Trigonal LiRaFeF6 from first principles

The starting structure is a guess, made by putting other elements into another crystal's structure, with its cell estimated from like compounds, by learned potentials and a fit to DFT's volumes.

Method
Our DFT code relaxed the cell in HSE06, with our DFT code's soft PAW datasets, plane waves to 540 eV, Gaussian smearing of 0.02 eV. That geometry also served for r2SCAN+rVV10 (our DFT code). A copy was also relaxed with r2SCAN (our DFT code).

Computing times, on virtual CPUs of a shared AMD EPYC server
Method | k-points | One run
HSE06 (our DFT code) | 6×6×5 | 82 s on 8 CPUs
HSE06 (VASP) | 3×3×3 | not given
r2SCAN (our DFT code) | 6×6×5 | 85 s on 1 CPU
r2SCAN+rVV10 (our DFT code) | 6×6×5 | 88 s on 2 CPUs
HISS (our DFT code) | 3×3×3 | 58 s on 2 CPUs
One run is the wall time to compute the 9-atom cell from scratch, at fixed geometry with those k-points, plus any analysis of its bands, orbitals and charges, which differs between methods. Semilocal runs correct the energies, forces and stresses of HSE06 (VASP) for a coarse k-mesh, and a single run's time leaves them out.

Spin-orbit coupling is left out of the properties listed below, though the crystal holds Ra. Bulk LiRaFeF6 was computed with parallel spins. At its relaxed geometry under PBEsol, the lower of two antiparallel starts ends within 15 meV per magnetic atom, so the true order is left open.

Structure
The crystal is trigonal (P312). Its primitive cell in POSCAR format:
LiRaFeF6
1.0
5.3312 0 0
-2.6656 4.617 0
0 0 5.6975
Li F Fe Ra
1 6 1 1
Direct
0 0 0
0.3491 0.0613 0.1961
0.9387 0.2878 0.1961
0.7122 0.6509 0.1961
0.9387 0.6509 0.8039
0.7122 0.0613 0.8039
0.3491 0.2878 0.8039
0.6667 0.3333 0
0.3333 0.6667 0.5

Stability
At 0 K, PBEsol in our DFT code finds no imaginary vibration at the zone centre.

Properties
Band gap (eV): HSE06 gives 5.33, r2SCAN gives 2.87, r2SCAN+rVV10 gives 2.86
Formation energy (eV/atom): HSE06 gives −3.225, r2SCAN gives −3.258
Spin moment per atom (μB): HSE06 gives 0.56, r2SCAN gives 0.56, r2SCAN+rVV10 gives 0.56
Volume per atom (Å³): HSE06 gives 15.58, r2SCAN gives 15.33

In HSE06 the conduction edge is mainly Fe d.